Relaxed point defects in GdVO4 (I41/amd)

Each is one defect in a periodic cell, named by the atoms that it adds and removes. Nearby atoms may have rearranged, and its site needn't be the most stable one. Unless it was free, the lattice is the bulk crystal's, which may come from another functional.

One interstitial H atom (Gd12HO48V12, net moment 1 μB), relaxed in r2SCAN+U with the lattice free:
73
Lattice="7.2408 -7.2175 0.0136 7.2158 7.1926 -0.0001 18.0735 3.5624 9.5545" pbc="T T T"
H 9.409 4.034 0.185
O 9.529 -1.822 0.307
O 12.157 -1.792 0.322
O 9.505 5.001 0.288
O 4.971 -1.734 0.414
Gd 7.239 -1.794 0.821
V 3.613 1.792 0.789
V 10.877 1.796 0.82
Gd 7.157 5.434 0.804
O 7.248 -4.086 1.31
O 7.273 0.504 1.298
O 14.496 0.484 1.304
O 7.237 3.137 1.296
O 10.877 -4.118 1.904
O 10.819 0.468 1.887
O 10.929 3.093 1.929
O 10.772 7.651 1.861
Gd 10.854 -1.824 2.398
V 7.25 1.818 2.393
V 14.477 1.796 2.405
Gd 10.885 5.379 2.438
O 8.576 -1.825 2.884
O 13.155 -1.778 2.891
O 15.797 -1.782 2.872
O 13.157 5.383 2.925
O 8.569 1.83 3.476
O 13.159 1.779 3.491
O 15.791 1.81 3.498
O 20.378 1.766 3.478
V 14.488 -1.785 3.973
Gd 10.863 1.781 3.999
Gd 18.083 1.774 3.991
V 14.488 5.379 3.992
O 18.109 -3.14 4.513
O 10.851 -0.503 4.48
O 18.105 -0.512 4.501
O 18.098 4.059 4.484
O 21.707 4.083 5.038
O 14.494 6.711 5.047
O 14.499 -0.482 5.079
O 14.481 4.081 5.103
V 18.108 -1.822 5.605
Gd 14.477 1.803 5.59
Gd 21.7 1.78 5.592
V 18.088 5.376 5.576
O 12.186 1.775 6.078
O 16.769 1.804 6.091
O 19.391 1.755 6.069
O 24.019 1.787 6.083
O 19.418 -1.821 6.7
O 16.78 5.362 6.673
O 19.405 5.397 6.661
O 24.003 5.371 6.684
Gd 21.7 5.375 7.149
Gd 21.727 -1.757 7.175
V 18.091 1.776 7.173
V 25.325 1.767 7.181
O 21.774 0.473 7.57
O 21.675 3.123 7.576
O 21.681 -4.09 7.709
O 21.697 7.682 7.662
O 25.295 0.454 8.277
O 18.13 3.087 8.28
O 25.325 3.083 8.274
O 25.278 7.652 8.264
V 21.849 1.823 8.72
Gd 25.332 -1.831 8.769
V 28.915 1.772 8.772
Gd 25.3 5.361 8.773
O 20.38 5.391 9.244
O 23.04 -1.861 9.277
O 23.012 5.342 9.265
O 27.615 5.53 9.305
